Relaxed crystal structures

Au3SeF (P63/mmc), relaxed in r2SCAN+rVV10:
{"group": "P6_3/mmc", "cell": {"a": 6.996, "c": 4.602}, "sites": [["Au", "6h", 0.1321, 0.2642, 0.25], ["Se", "2c", "1/3", "2/3", 0.25], ["F", "2d", "1/3", "2/3", 0.75]]}

Au3SeF (R3m), relaxed in r2SCAN+rVV10:
{"group": "R3m", "cell": {"a": 7.377, "c": 6.562}, "sites": [["Au", "9b", 0.4982, 0.5018, 0], ["Se", "3a", 0, 0, 0.8164], ["F", "3a", 0, 0, 0.2428]]}

Au3SeF (Pmma), relaxed in r2SCAN+rVV10:
{"group": "Pmma", "cell": {"a": 8.52, "b": 6.674, "c": 4.368}, "sites": [["Au", "2a", 0, 0, 0], ["Au", "4k", 0.25, 0.2771, -0.0341], ["Se", "2e", 0.25, 0, 0.3226], ["F", "2f", 0.25, 0.5, 0.6238]]}

Au3SeF (P3m1), relaxed in r2SCAN+rVV10:
{"group": "P3m1", "cell": {"a": 5.929, "c": 4.472}, "sites": [["Au", "3d", 0.4923, 0.5077, 0], ["Se", "1c", "2/3", "1/3", 0.3495], ["F", "1b", "1/3", "2/3", 0.6546]]}

Au3SeF (P1), relaxed in r2SCAN+rVV10:
{"group": "P1", "cell": {"a": 3.878, "b": 5.95, "c": 16.531, "alpha": 89.05, "beta": 92.77, "gamma": 88.9}, "sites": [["Au", "1a", 0, 0, 0], ["Au", "1a", -0.0133, 0.4622, 0.0005], ["Au", "1a", 0.4981, 0.2237, 0.0893], ["Au", "1a", 0.4901, 0.719, 0.0935], ["Au", "1a", 0.0154, 0.9732, 0.1812], ["Au", "1a", 0.0191, 0.4614, 0.1838], ["Au", "1a", 0.5418, 0.2243, 0.2772], ["Au", "1a", 0.5398, 0.7038, 0.2706], ["Au", "1a", 0.0552, 0.9439, 0.3537], ["Au", "1a", 0.0608, 0.4734, 0.3726], ["Au", "1a", 0.5752, 0.455, 0.5115], ["Au", "1a", 0.0866, 0.9003, 0.548], ["Se", "1a", 0.5626, 0.0719, 0.4651], ["Se", "1a", 0.6104, 0.7262, 0.6207], ["Se", "1a", -0.1083, 0.3735, 0.7633], ["Se", "1a", 0.582, 0.7453, 0.9292], ["F", "1a", 0.1317, 0.3066, 0.6814], ["F", "1a", 0.1802, 0.2587, 0.8363], ["F", "1a", -0.2701, 0.0948, 0.7538], ["F", "1a", 0.16, 0.6199, 0.7702]]}

Au3SeF (P-1), relaxed in r2SCAN+rVV10:
{"group": "P-1", "cell": {"a": 3.803, "b": 6.034, "c": 66.118, "alpha": 87.48, "beta": 89.96, "gamma": 89.84}, "sites": [["Au", "2i", 0.2499, 0.1193, 0.0114], ["Au", "2i", 0.2499, 0.6197, 0.0113], ["Au", "2i", 0.7497, 0.3587, 0.034], ["Au", "2i", 0.7497, 0.8585, 0.034], ["Au", "2i", 0.2495, 0.0974, 0.0568], ["Au", "2i", 0.2495, 0.5978, 0.0568], ["Au", "2i", 0.7493, 0.3364, 0.0794], ["Au", "2i", 0.7493, 0.8368, 0.0795], ["Au", "2i", 0.2491, 0.076, 0.1023], ["Au", "2i", 0.2491, 0.5748, 0.1022], ["Au", "2i", 0.7489, 0.315, 0.1251], ["Au", "2i", 0.7489, 0.8135, 0.1248], ["Au", "2i", 0.2486, 0.0557, 0.1476], ["Au", "2i", 0.2487, 0.5513, 0.1478], ["Au", "2i", 0.7483, 0.306, 0.1715], ["Au", "2i", 0.7486, 0.7861, 0.1702], ["Au", "2i", 0.2485, 0.0237, 0.1904], ["Au", "2i", 0.2485, 0.5543, 0.1948], ["Au", "2i", 0.2451, 0.5918, 0.2377], ["Au", "2i", 0.7443, 0.0524, 0.2444], ["Au", "2i", 0.7466, 0.7262, 0.3042], ["Au", "2i", 0.2466, 0.2249, 0.3041], ["Au", "2i", 0.2448, 0.9072, 0.365], ["Au", "2i", 0.7456, 0.4012, 0.3667], ["Se", "2i", 0.2441, 0.2207, 0.2236], ["Se", "2i", 0.2449, 0.8667, 0.2633], ["Se", "2i", 0.746, 0.3986, 0.2842], ["Se", "2i", 0.7471, 0.0532, 0.3241], ["Se", "2i", 0.2458, 0.571, 0.3465], ["Se", "2i", 0.2473, 0.2248, 0.3861], ["Se", "2i", 0.4915, 0.8473, 0.4253], ["Se", "2i", -0.0231, 0.3234, 0.4775], ["F", "2i", 0.7598, 0.804, 0.4049], ["F", "2i", 0.7458, 0.7216, 0.4439], ["F", "2i", 0.3305, 0.5755, 0.4209], ["F", "2i", 0.7618, 0.0888, 0.4285], ["F", "2i", 0.239, 0.3279, 0.4565], ["F", "2i", 0.2585, 0.1864, 0.4938], ["F", "2i", 0.8386, 0.0565, 0.4706], ["F", "2i", 0.2262, 0.5736, 0.484]]}

Au3SeF (P-1), relaxed in r2SCAN+rVV10:
{"group": "P-1", "cell": {"a": 4.919, "b": 5.138, "c": 66.841, "alpha": 91.09, "beta": 89.83, "gamma": 119.13}, "sites": [["Au", "2i", 0.1754, 0.0044, 0.0175], ["Au", "2i", 0.509, 0.6713, 0.0176], ["Au", "2i", 0.8416, 0.3378, 0.0175], ["Au", "2i", 0.5258, 0.0137, 0.0526], ["Au", "2i", 0.8592, 0.6801, 0.0526], ["Au", "2i", 0.1922, 0.3468, 0.0526], ["Au", "2i", 0.8765, 0.023, 0.0877], ["Au", "2i", 0.2097, 0.6888, 0.0877], ["Au", "2i", 0.5424, 0.356, 0.0877], ["Au", "2i", 0.2263, 0.0308, 0.1228], ["Au", "2i", 0.5604, 0.6992, 0.1228], ["Au", "2i", 0.8925, 0.3653, 0.1228], ["Au", "2i", 0.5772, 0.0416, 0.1579], ["Au", "2i", 0.9103, 0.7075, 0.158], ["Au", "2i", 0.2436, 0.3742, 0.1576], ["Au", "2i", 0.9289, 0.052, 0.1929], ["Au", "2i", 0.2605, 0.7149, 0.1929], ["Au", "2i", 0.592, 0.3832, 0.193], ["Au", "2i", 0.2776, 0.0569, 0.228], ["Au", "2i", 0.6135, 0.7288, 0.2279], ["Au", "2i", 0.9431, 0.3926, 0.228], ["Au", "2i", 0.622, 0.0699, 0.2632], ["Au", "2i", 0.9663, 0.7422, 0.2631], ["Au", "2i", 0.2943, 0.4062, 0.2629], ["Se", "2i", 0.8474, 0.6879, 0.3013], ["Se", "2i", 0.2886, -0.0746, 0.3236], ["Se", "2i", 0.7274, 0.1302, 0.3025], ["Se", "2i", 0.4136, 0.8341, 0.3761], ["Se", "2i", 0.639, 0.6336, 0.3541], ["Se", "2i", 0.886, 0.464, 0.3767], ["Se", "2i", 0.858, -0.2142, 0.4205], ["Se", "2i", 0.1779, -0.3318, 0.4765], ["F", "2i", 0.7441, 0.4685, 0.4357], ["F", "2i", 0.2234, 0.8213, 0.4212], ["F", "2i", 0.8916, 0.9871, 0.4416], ["F", "2i", 1.0528, 0.1426, 0.4072], ["F", "2i", 0.0177, 0.2917, 0.487], ["F", "2i", 1.2866, 0.5283, 0.4567], ["F", "2i", 0.4936, 0.7499, 0.4911], ["F", "2i", 0.4037, 0.0272, 0.4659]]}

Au3SeF (P-1), relaxed in r2SCAN+rVV10:
{"group": "P-1", "cell": {"a": 3.749, "b": 6.449, "c": 62.882, "alpha": 88.05, "beta": 87.94, "gamma": 89.83}, "sites": [["Au", "1a", 0, 0, 0], ["Au", "1c", 0, 0.5, 0], ["Au", "2i", 0.4862, 0.2424, 0.0229], ["Au", "2i", 0.4862, 0.7424, 0.0229], ["Au", "2i", 0.9726, 0.9849, 0.0457], ["Au", "2i", 0.9726, 0.4849, 0.0457], ["Au", "2i", 0.4587, 0.2272, 0.0687], ["Au", "2i", 0.4587, 0.7273, 0.0687], ["Au", "2i", 0.9451, 0.9698, 0.0914], ["Au", "2i", 0.9451, 0.4697, 0.0914], ["Au", "2i", 0.4311, 0.2112, 0.1145], ["Au", "2i", 0.4312, 0.713, 0.1145], ["Au", "2i", 0.9175, 0.9548, 0.1372], ["Au", "2i", 0.9177, 0.4545, 0.1368], ["Au", "2i", 0.4036, 0.1936, 0.1603], ["Au", "2i", 0.4037, 0.7001, 0.1602], ["Au", "2i", 0.8893, 0.9398, 0.1841], ["Au", "2i", 0.8904, 0.4391, 0.1823], ["Au", "2i", 0.3767, 0.1912, 0.2048], ["Au", "2i", 0.3772, 0.6738, 0.2044], ["Au", "2i", 0.8525, 0.9218, 0.2454], ["Au", "2i", 0.8193, 0.7781, 0.3022], ["Au", "2i", 0.3188, 0.273, 0.3031], ["Au", "2i", 0.2822, 0.9376, 0.3645], ["Au", "2i", 0.7817, 0.4321, 0.3661], ["Se", "2i", 0.3545, 0.6694, 0.244], ["Se", "2i", 0.3518, 0.1741, 0.2445], ["Se", "2i", 0.8296, 0.4547, 0.2838], ["Se", "2i", 0.8081, 0.0906, 0.3224], ["Se", "2i", 0.2933, 0.6114, 0.3464], ["Se", "2i", 0.2719, 0.2481, 0.3852], ["Se", "2i", 0.4954, 0.8472, 0.4254], ["Se", "2i", 0.999, 0.3179, 0.4773], ["F", "2i", 0.7792, 0.8017, 0.4039], ["F", "2i", 0.7416, 0.7389, 0.4454], ["F", "2i", 0.3397, 0.59, 0.4216], ["F", "2i", 0.7647, 0.0761, 0.4281], ["F", "2i", 0.2795, 0.3102, 0.4553], ["F", "2i", 0.2778, 0.2077, 0.4953], ["F", "2i", 0.8785, 0.06, 0.4716], ["F", "2i", 0.2342, 0.5613, 0.4825]]}

Au3SeF (P21/c), relaxed in r2SCAN+rVV10:
{"group": "P2_1/c", "cell": {"a": 44.249, "b": 4.258, "c": 7.719, "beta": 89.63}, "sites": [["Au", "4e", 0, 0.2503, 0.125], ["Au", "4e", 0.0476, 0.25, 0.3732], ["Au", "4e", 0.0476, 0.7493, 0.6232], ["Au", "4e", 0.0952, 0.2474, 0.6215], ["Au", "4e", 0.0949, 0.7501, 0.3715], ["Au", "4e", 0.1423, 0.7438, 0.6197], ["Au", "4e", 0.1432, 0.25, 0.3697], ["Au", "4e", 0.1885, 0.7499, 0.368], ["Au", "4e", 0.1917, 0.2508, 0.1178], ["Au", "4e", 0.2492, 0.7498, 0.3662], ["Au", "4e", 0.3118, 0.7501, 0.864], ["Au", "4e", 0.3744, 0.7475, 0.8628], ["Se", "4e", 0.248, 0.1105, 0.6162], ["Se", "4e", 0.3146, 0.11, 0.114], ["Se", "4e", 0.3729, 0.0949, 0.112], ["Se", "4e", 0.4668, 0.176, 0.3492], ["F", "4e", 0.4374, 0.0588, 0.8111], ["F", "4e", 0.4427, 0.5295, 0.9771], ["F", "4e", 0.4567, 0.5056, 0.6606], ["F", "4e", 0.4932, 0.6942, 0.8689]]}
